Relaxed point defects in Bi2Se3 (R-3m)

Each is one defect in a periodic cell, named by the atoms that it adds and removes. Nearby atoms may have rearranged, and its site needn't be the most stable one. Unless it was free, the lattice is the bulk crystal's, which may come from another functional.

One Bi vacancy (Bi23Se36, net moment 1 μB), relaxed in r2SCAN+rVV10:
59
Lattice="-12.4312 0 0 -2.0719 -8.3734 -9.7816 -10.3594 -22.7277 -9.7816" pbc="T T T"
Bi -20.614 -28.75 -17.688
Bi -16.5 -28.775 -17.682
Bi -12.362 -28.729 -17.607
Se -12.366 -26.304 -16.093
Se -20.585 -26.175 -16.017
Se -18.684 -22.944 -16.018
Se -16.531 -16.755 -13.256
Se -12.393 -16.758 -13.251
Se -8.249 -16.765 -13.255
Se -16.552 -23.974 -13.246
Se -20.709 -23.923 -13.213
Se -12.42 -23.925 -13.239
Se -18.607 -20.37 -13.236
Se -10.311 -20.361 -13.244
Se -14.471 -20.349 -13.231
Bi -20.685 -21.555 -11.662
Bi -12.379 -21.532 -11.697
Bi -10.316 -17.955 -11.707
Bi -18.595 -17.944 -11.688
Bi -14.461 -17.946 -11.685
Bi -16.534 -14.389 -11.673
Bi -12.437 -14.39 -11.663
Bi -16.548 -21.47 -11.639
Bi -8.254 -14.419 -11.635
Se -16.53 -19.161 -9.787
Se -12.38 -19.157 -9.781
Se -20.667 -19.147 -9.763
Se -14.471 -15.567 -9.789
Se -10.36 -15.578 -9.75
Se -6.218 -15.539 -9.84
Se -16.546 -11.983 -9.747
Se -12.464 -11.989 -9.707
Se -8.271 -11.967 -9.737
Se -14.467 -8.391 -9.738
Se -10.315 -8.345 -9.676
Se -6.17 -8.266 -9.63
Bi -8.225 -16.736 -7.889
Bi -14.431 -13.258 -7.924
Bi -6.193 -13.241 -7.889
Bi -12.471 -16.868 -7.759
Bi -10.342 -13.208 -7.825
Bi -12.406 -9.589 -7.782
Bi -8.251 -9.635 -7.77
Bi -4.071 -9.643 -7.778
Se -16.618 -16.74 -7.231
Se -12.413 -14.433 -6.301
Se -8.267 -14.373 -6.296
Se -6.155 -10.86 -6.265
Se -14.46 -10.848 -6.262
Se -12.362 -7.161 -6.278
Se -8.213 -7.187 -6.3
Se -4.103 -7.196 -6.291
Se -10.334 -10.809 -6.245
Se -12.396 -4.777 -3.468
Se -8.267 -4.759 -3.471
Se -4.124 -4.76 -3.462
Bi -8.231 -2.454 -1.977
Bi -4.133 -2.442 -1.958
Bi -12.416 -2.413 -1.905
